Relaxed structures: V2IrC

Films of V2IrC with (11-20) faces were cut to different thicknesses. Each has the bulk's composition, and bare surfaces. Indices refer to the conventional cell of the ordered crystal (P63/mmc). The in-plane lattice was held at the bulk's, and all atoms relaxed.

The (11-20) surface of V2IrC (P63/mmc), 4.2 Å film, relaxed in r2SCAN:
24
Lattice="13.0404 0 0 0 4.9178 0 0 0 15.8212" pbc="T T F"
C 0 2.459 6.449
C 6.52 2.459 6.449
Ir 9.78 0.542 6.657
V 1.273 1 6.735
V 5.247 1 6.735
V 7.793 3.918 6.735
V 11.768 3.918 6.735
Ir 3.26 4.376 6.657
C 0 0 7.911
C 6.52 0 7.911
V 7.594 1.598 7.911
V 11.967 1.598 7.911
Ir 3.26 1.986 7.911
Ir 9.78 2.932 7.911
V 1.073 3.319 7.911
V 5.447 3.319 7.911
V 1.273 1 9.087
V 5.247 1 9.087
V 7.793 3.918 9.087
V 11.768 3.918 9.087
Ir 9.78 0.542 9.164
Ir 3.26 4.376 9.164
C 0 2.459 9.373
C 6.52 2.459 9.373

The (11-20) surface of V2IrC (P63/mmc), 4.2 Å film, relaxed in PBEsol:
24
Lattice="12.997 0 0 0 4.8865 0 0 0 15.8212" pbc="T T F"
C 0 2.443 6.45
C 6.499 2.443 6.45
Ir 9.748 0.58 6.649
Ir 3.249 4.306 6.649
V 1.254 0.974 6.719
V 5.245 0.974 6.719
V 7.752 3.912 6.719
V 11.743 3.912 6.719
C 0 0 7.911
C 6.499 0 7.911
V 7.587 1.591 7.911
V 11.909 1.591 7.911
Ir 3.249 1.903 7.911
Ir 9.748 2.984 7.911
V 1.088 3.295 7.911
V 5.41 3.295 7.911
V 1.254 0.974 9.102
V 5.245 0.974 9.102
V 7.752 3.912 9.102
V 11.743 3.912 9.102
Ir 9.748 0.58 9.173
Ir 3.249 4.306 9.173
C 0 2.443 9.371
C 6.499 2.443 9.371

The (11-20) surface of V2IrC (P63/mmc), 5.6 Å film, relaxed in r2SCAN:
32
Lattice="13.0404 0 0 0 4.9178 0 0 0 17.2318" pbc="T T F"
C 0 2.459 6.347
C 6.52 2.459 6.347
Ir 9.78 0.676 6.73
V 1.265 0.989 6.659
V 5.255 0.989 6.659
V 7.785 3.929 6.659
V 11.775 3.929 6.659
Ir 3.26 4.242 6.73
C 0 0 7.848
C 6.52 0 7.848
V 7.6 1.64 7.82
V 11.961 1.64 7.82
V 1.079 3.278 7.82
V 5.441 3.278 7.82
Ir 3.26 1.747 7.894
Ir 9.78 3.171 7.894
Ir 9.78 0.712 9.337
Ir 3.26 4.206 9.337
V 1.079 0.819 9.411
V 5.441 0.819 9.411
C 0 2.459 9.384
C 6.52 2.459 9.384
V 7.6 4.099 9.411
V 11.961 4.099 9.411
Ir 3.26 1.783 10.502
Ir 9.78 3.135 10.502
V 7.785 1.47 10.573
V 11.775 1.47 10.573
V 1.265 3.448 10.573
V 5.255 3.448 10.573
C 0 0 10.885
C 6.52 0 10.885

The (11-20) surface of V2IrC (P63/mmc), 5.6 Å film, relaxed in PBEsol:
32
Lattice="12.997 0 0 0 4.8865 0 0 0 17.2318" pbc="T T F"
C 0 2.443 6.374
C 6.499 2.443 6.374
Ir 9.748 0.684 6.731
V 1.256 0.964 6.66
V 5.242 0.964 6.66
V 7.755 3.922 6.66
V 11.741 3.922 6.66
Ir 3.249 4.203 6.731
V 7.577 1.631 7.842
V 11.918 1.631 7.842
V 1.079 3.255 7.842
V 5.42 3.255 7.842
C 0 0 7.858
C 6.499 0 7.858
Ir 3.249 1.722 7.9
Ir 9.748 3.164 7.9
Ir 9.748 0.721 9.332
Ir 3.249 4.166 9.332
V 1.079 0.812 9.39
V 5.42 0.812 9.39
C 0 2.443 9.374
C 6.499 2.443 9.374
V 7.577 4.074 9.39
V 11.918 4.074 9.39
Ir 3.249 1.76 10.5
Ir 9.748 3.127 10.5
V 7.755 1.479 10.572
V 11.741 1.479 10.572
V 1.256 3.407 10.572
V 5.242 3.407 10.572
C 0 0 10.858
C 6.499 0 10.858

The (11-20) surface of V2IrC (P63/mmc), 7.1 Å film, relaxed in r2SCAN:
40
Lattice="13.0404 0 0 0 4.9178 0 0 0 18.6424" pbc="T T F"
C 0 2.459 6.359
C 6.52 2.459 6.359
V 1.304 1.022 6.643
V 5.216 1.022 6.643
V 7.825 3.896 6.643
V 11.736 3.896 6.643
Ir 9.78 0.754 6.702
Ir 3.26 4.164 6.702
C 0 0 7.76
C 6.52 0 7.76
V 7.644 1.611 7.82
V 11.916 1.611 7.82
V 1.124 3.307 7.82
V 5.396 3.307 7.82
Ir 3.26 1.687 7.96
Ir 9.78 3.23 7.96
V 1.058 0.782 9.321
V 5.463 0.782 9.321
Ir 9.78 0.86 9.321
C 0 2.459 9.321
C 6.52 2.459 9.321
Ir 3.26 4.058 9.321
V 7.578 4.136 9.321
V 11.983 4.136 9.321
Ir 3.26 1.687 10.682
Ir 9.78 3.23 10.682
V 7.644 1.611 10.823
V 11.916 1.611 10.823
V 1.124 3.307 10.823
V 5.396 3.307 10.823
C 0 0 10.882
C 6.52 0 10.882
Ir 9.78 0.754 11.941
Ir 3.26 4.164 11.941
V 1.304 1.022 11.999
V 5.216 1.022 11.999
V 7.825 3.896 11.999
V 11.736 3.896 11.999
C 0 2.459 12.284
C 6.52 2.459 12.284

The (11-20) surface of V2IrC (P63/mmc), 7.1 Å film, relaxed in PBEsol:
40
Lattice="12.997 0 0 0 4.8865 0 0 0 18.6424" pbc="T T F"
C 0 2.443 6.382
C 6.499 2.443 6.382
V 1.296 0.996 6.649
V 5.203 0.996 6.649
V 7.794 3.89 6.649
V 11.701 3.89 6.649
Ir 9.748 0.755 6.716
Ir 3.249 4.132 6.716
C 0 0 7.774
C 6.499 0 7.774
V 7.615 1.604 7.837
V 11.881 1.604 7.837
V 1.116 3.282 7.837
V 5.382 3.282 7.837
Ir 3.249 1.669 7.969
Ir 9.748 3.218 7.969
V 1.057 0.774 9.321
V 5.441 0.774 9.321
Ir 9.748 0.852 9.321
C 0 2.443 9.321
C 6.499 2.443 9.321
Ir 3.249 4.034 9.321
V 7.556 4.113 9.321
V 11.94 4.113 9.321
Ir 3.249 1.669 10.673
Ir 9.748 3.218 10.673
V 7.615 1.604 10.806
V 11.881 1.604 10.806
V 1.116 3.282 10.806
V 5.382 3.282 10.806
C 0 0 10.869
C 6.499 0 10.869
Ir 9.748 0.755 11.926
Ir 3.249 4.132 11.926
V 1.296 0.996 11.993
V 5.203 0.996 11.993
V 7.794 3.89 11.993
V 11.701 3.89 11.993
C 0 2.443 12.261
C 6.499 2.443 12.261
